Relaxed structures from a DFT study of CH3CHC adsorbed on Sc/Si-terminated ScSi(010) (axes c < a < b)

They can include metastable forms and reference structures, such as a clean host or a free molecule. Learned potentials proposed many of the starting structures, and made any amorphous part.

A slab (C3H4Sc32Si32), relaxed in rev-vdW-DF2 with the first 32 atoms held:
71
Lattice="10.8048 0 0 -0.896 10.7675 0 0 0 25" pbc="T T F"
Sc 0.619 0.673 6
Sc 6.022 0.673 6
Sc 3.096 3.365 6
Sc 8.499 3.365 6
Sc 0.171 6.057 6
Sc 5.574 6.057 6
Sc 2.648 8.749 6
Sc 8.051 8.749 6
Si 3.321 0.673 6.562
Si 8.723 0.673 6.562
Si 0.395 3.365 6.562
Si 5.798 3.365 6.562
Si 2.873 6.057 6.562
Si 8.275 6.057 6.562
Si -0.053 8.749 6.562
Si 5.35 8.749 6.562
Si 4.559 2.019 8.182
Si 9.961 2.019 8.182
Si 1.634 4.711 8.182
Si 7.036 4.711 8.182
Si 4.111 7.403 8.182
Si 9.514 7.403 8.182
Si 1.186 10.095 8.182
Si 6.588 10.095 8.182
Sc 1.858 2.019 8.744
Sc 7.26 2.019 8.744
Sc 4.335 4.711 8.744
Sc 9.738 4.711 8.744
Sc 1.41 7.403 8.744
Sc 6.812 7.403 8.744
Sc 3.887 10.095 8.744
Sc 9.289 10.095 8.744
Sc 4.532 2.042 10.899
Sc 7.035 4.753 10.948
Sc 1.137 10.093 10.949
Sc 6.606 10.076 10.911
Sc 9.997 2.013 10.957
Sc 1.655 4.699 10.957
Sc 4.116 7.359 10.95
Sc 9.505 7.415 10.955
Si 7.319 2.094 11.398
Si 3.81 10.024 11.399
Si 9.745 4.711 11.499
Si 1.409 7.397 11.497
Si 6.799 7.413 11.549
Si 1.863 2 11.554
Si 4.357 4.704 11.555
Si 9.274 10.113 11.559
Si 5.991 0.685 12.663
Si 0.61 0.672 13.232
Si 3.111 3.358 13.188
Si 8.51 3.364 13.151
Si 0.179 6.053 13.175
Si 5.581 6.063 13.226
Si 2.656 8.745 13.164
Si 8.061 8.745 13.177
Sc 0.394 3.369 13.609
Sc 8.287 6.048 13.603
Sc 2.873 6.067 13.609
Sc -0.038 8.738 13.605
Sc 8.425 0.626 13.737
Sc 3.538 0.686 13.669
Sc 5.821 3.122 13.693
Sc 5.378 8.976 13.673
C 5.896 0.914 14.524
C 5.842 10.752 15.305
H 5.356 9.831 15.746
H 8.48 1.226 15.92
C 7.679 0.556 16.349
H 7.302 10.539 16.919
H 7.163 1.236 17.054

A slab (C3H4Sc32Si32), relaxed in rev-vdW-DF2 with the first 32 atoms held:
71
Lattice="10.8048 0 0 -0.896 10.7675 0 0 0 25" pbc="T T F"
Sc 0.619 0.673 6
Sc 6.022 0.673 6
Sc 3.096 3.365 6
Sc 8.499 3.365 6
Sc 0.171 6.057 6
Sc 5.574 6.057 6
Sc 2.648 8.749 6
Sc 8.051 8.749 6
Si 3.321 0.673 6.562
Si 8.723 0.673 6.562
Si 0.395 3.365 6.562
Si 5.798 3.365 6.562
Si 2.873 6.057 6.562
Si 8.275 6.057 6.562
Si -0.053 8.749 6.562
Si 5.35 8.749 6.562
Si 4.559 2.019 8.182
Si 9.961 2.019 8.182
Si 1.634 4.711 8.182
Si 7.036 4.711 8.182
Si 4.111 7.403 8.182
Si 9.514 7.403 8.182
Si 1.186 10.095 8.182
Si 6.588 10.095 8.182
Sc 1.858 2.019 8.744
Sc 7.26 2.019 8.744
Sc 4.335 4.711 8.744
Sc 9.738 4.711 8.744
Sc 1.41 7.403 8.744
Sc 6.812 7.403 8.744
Sc 3.887 10.095 8.744
Sc 9.289 10.095 8.744
Sc 4.528 2.007 10.939
Sc 9.949 2.016 10.947
Sc 1.642 4.714 10.936
Sc 7.026 4.709 10.947
Sc 4.127 7.399 10.936
Sc 9.517 7.407 10.946
Sc 1.182 10.11 10.941
Sc 6.585 10.066 10.941
Si 1.839 2.029 11.518
Si 7.211 1.963 11.459
Si 4.331 4.705 11.501
Si 9.747 4.724 11.459
Si 1.421 7.412 11.477
Si 6.828 7.392 11.518
Si 3.883 10.087 11.499
Si 9.284 10.091 11.508
Si 8.464 3.338 12.998
Si 0.214 6.092 13.107
Si 5.581 6.06 13.139
Si 0.608 0.684 13.162
Si 6.016 0.662 13.165
Si 3.08 3.367 13.173
Si 2.65 8.746 13.152
Si 8.058 8.725 13.18
Sc 3.318 0.662 13.58
Sc 8.72 0.679 13.583
Sc 5.773 3.347 13.595
Sc 2.885 6.061 13.575
Sc 5.341 8.746 13.584
Sc -0.046 8.754 13.58
Sc 0.271 3.421 13.665
Sc 8.364 5.931 13.738
C 9.185 3.855 14.698
H 6.164 4.617 15.429
C 8.372 4.431 15.702
H 6.798 2.92 15.751
C 6.936 4.01 15.973
H 8.893 4.768 16.61
H 6.656 4.14 17.03

A slab (C3H4Sc32Si32), relaxed in rev-vdW-DF2 with the first 32 atoms held:
71
Lattice="10.8048 0 0 -0.896 10.7675 0 0 0 25" pbc="T T F"
Sc 0.619 0.673 6
Sc 6.022 0.673 6
Sc 3.096 3.365 6
Sc 8.499 3.365 6
Sc 0.171 6.057 6
Sc 5.574 6.057 6
Sc 2.648 8.749 6
Sc 8.051 8.749 6
Si 3.321 0.673 6.562
Si 8.723 0.673 6.562
Si 0.395 3.365 6.562
Si 5.798 3.365 6.562
Si 2.873 6.057 6.562
Si 8.275 6.057 6.562
Si -0.053 8.749 6.562
Si 5.35 8.749 6.562
Si 4.559 2.019 8.182
Si 9.961 2.019 8.182
Si 1.634 4.711 8.182
Si 7.036 4.711 8.182
Si 4.111 7.403 8.182
Si 9.514 7.403 8.182
Si 1.186 10.095 8.182
Si 6.588 10.095 8.182
Sc 1.858 2.019 8.744
Sc 7.26 2.019 8.744
Sc 4.335 4.711 8.744
Sc 9.738 4.711 8.744
Sc 1.41 7.403 8.744
Sc 6.812 7.403 8.744
Sc 3.887 10.095 8.744
Sc 9.289 10.095 8.744
Sc 4.56 2.034 10.945
Sc 9.969 2.015 10.947
Sc 1.634 4.687 10.943
Sc 7.033 4.711 10.939
Sc 4.115 7.4 10.919
Sc 9.497 7.399 10.936
Sc 1.175 10.106 10.934
Sc 6.615 10.095 10.944
Si 1.867 2.016 11.514
Si 7.265 2.016 11.498
Si 4.33 4.716 11.507
Si 9.739 4.706 11.489
Si 1.39 7.357 11.468
Si 6.811 7.405 11.505
Si 3.93 10.114 11.471
Si 9.296 10.09 11.505
Si 2.611 8.783 12.931
Si 5.584 6.05 13.127
Si 0.621 0.672 13.185
Si 6.035 0.685 13.16
Si 3.097 3.384 13.183
Si 8.503 3.364 13.159
Si 0.169 6.047 13.157
Si 8.045 8.748 13.172
Sc 3.337 0.675 13.591
Sc 8.725 0.668 13.585
Sc 0.397 3.369 13.587
Sc 5.803 3.369 13.578
Sc 8.277 6.051 13.574
Sc -0.064 8.734 13.576
Sc 5.257 8.724 13.639
Sc 2.898 6.157 13.669
C 3.293 8.368 14.65
H 1.441 7.774 15.685
C 2.552 7.813 15.68
H 4.247 7.294 16.91
C 3.158 7.415 17.004
H 2.731 6.473 17.388
H 2.972 8.184 17.777

A slab (C3H4Sc32Si32), relaxed in rev-vdW-DF2 with the first 32 atoms held:
71
Lattice="10.8048 0 0 -0.896 10.7675 0 0 0 25" pbc="T T F"
Sc 0.619 0.673 6
Sc 6.022 0.673 6
Sc 3.096 3.365 6
Sc 8.499 3.365 6
Sc 0.171 6.057 6
Sc 5.574 6.057 6
Sc 2.648 8.749 6
Sc 8.051 8.749 6
Si 3.321 0.673 6.562
Si 8.723 0.673 6.562
Si 0.395 3.365 6.562
Si 5.798 3.365 6.562
Si 2.873 6.057 6.562
Si 8.275 6.057 6.562
Si -0.053 8.749 6.562
Si 5.35 8.749 6.562
Si 4.559 2.019 8.182
Si 9.961 2.019 8.182
Si 1.634 4.711 8.182
Si 7.036 4.711 8.182
Si 4.111 7.403 8.182
Si 9.514 7.403 8.182
Si 1.186 10.095 8.182
Si 6.588 10.095 8.182
Sc 1.858 2.019 8.744
Sc 7.26 2.019 8.744
Sc 4.335 4.711 8.744
Sc 9.738 4.711 8.744
Sc 1.41 7.403 8.744
Sc 6.812 7.403 8.744
Sc 3.887 10.095 8.744
Sc 9.289 10.095 8.744
Sc 4.52 2.012 10.949
Sc 9.986 2.002 10.91
Sc 1.677 4.714 10.943
Sc 7.034 4.722 10.899
Sc 4.118 7.384 10.949
Sc 9.508 7.448 10.945
Sc 6.576 10.063 10.946
Sc 1.163 10.107 10.951
Si 9.785 4.78 11.427
Si 1.849 2.034 11.53
Si 7.201 1.976 11.46
Si 4.354 4.688 11.536
Si 1.407 7.411 11.49
Si 6.82 7.39 11.529
Si 3.87 10.089 11.489
Si 9.265 10.109 11.529
Si 8.582 3.34 12.79
Si 5.976 0.646 13.163
Si 0.593 0.685 13.201
Si 3.117 3.365 13.215
Si 5.574 6.043 13.155
Si 0.184 6.081 13.15
Si 8.043 8.742 13.205
Si 2.638 8.751 13.161
Sc 3.307 0.672 13.595
Sc 8.653 0.727 13.61
Sc 0.357 3.394 13.602
Sc 2.87 6.063 13.587
Sc -0.061 8.749 13.594
Sc 5.335 8.741 13.584
Sc 5.99 3.362 13.707
Sc 8.258 5.886 13.673
C 8.194 3.852 14.583
C 7.706 2.753 15.334
H 8.277 1.799 15.503
H 5.616 3.158 15.978
C 6.647 2.945 16.393
H 6.51 2.047 17.012
H 6.862 3.813 17.039

A slab (C3H4Sc32Si32), relaxed in rev-vdW-DF2 with the first 32 atoms held:
71
Lattice="10.8048 0 0 -0.896 10.7675 0 0 0 25" pbc="T T F"
Sc 0.619 0.673 6
Sc 6.022 0.673 6
Sc 3.096 3.365 6
Sc 8.499 3.365 6
Sc 0.171 6.057 6
Sc 5.574 6.057 6
Sc 2.648 8.749 6
Sc 8.051 8.749 6
Si 3.321 0.673 6.562
Si 8.723 0.673 6.562
Si 0.395 3.365 6.562
Si 5.798 3.365 6.562
Si 2.873 6.057 6.562
Si 8.275 6.057 6.562
Si -0.053 8.749 6.562
Si 5.35 8.749 6.562
Si 4.559 2.019 8.182
Si 9.961 2.019 8.182
Si 1.634 4.711 8.182
Si 7.036 4.711 8.182
Si 4.111 7.403 8.182
Si 9.514 7.403 8.182
Si 1.186 10.095 8.182
Si 6.588 10.095 8.182
Sc 1.858 2.019 8.744
Sc 7.26 2.019 8.744
Sc 4.335 4.711 8.744
Sc 9.738 4.711 8.744
Sc 1.41 7.403 8.744
Sc 6.812 7.403 8.744
Sc 3.887 10.095 8.744
Sc 9.289 10.095 8.744
Sc 4.556 2.022 10.922
Sc 9.977 2.023 10.939
Sc 1.634 4.704 10.934
Sc 7.035 4.732 10.944
Sc 4.108 7.392 10.931
Sc 9.505 7.41 10.944
Sc 1.17 10.091 10.937
Sc 6.601 10.084 10.941
Si 1.863 2.013 11.502
Si 7.271 2.053 11.486
Si 4.338 4.713 11.498
Si 9.734 4.716 11.496
Si 1.403 7.403 11.485
Si 6.809 7.407 11.509
Si 3.851 10.082 11.484
Si 9.293 10.101 11.511
Si 6.075 0.624 12.986
Si 3.084 3.377 13.111
Si 2.63 8.741 13.132
Si 0.654 0.673 13.175
Si 8.51 3.381 13.159
Si 5.572 6.046 13.171
Si 0.168 6.061 13.157
Si 8.055 8.75 13.184
Sc 8.75 0.69 13.578
Sc 5.763 3.264 13.639
Sc 0.399 3.37 13.575
Sc 2.865 6.057 13.566
Sc 8.272 6.06 13.586
Sc 5.342 8.72 13.601
Sc -0.048 8.751 13.588
Sc 3.432 0.724 13.71
C 5.531 1.307 14.67
H 4.021 9.13 15.491
C 5.105 0.545 15.757
H 5.716 9.747 15.806
C 4.631 9.891 16.044
H 4.72 1.088 16.633
H 4.515 9.616 17.104
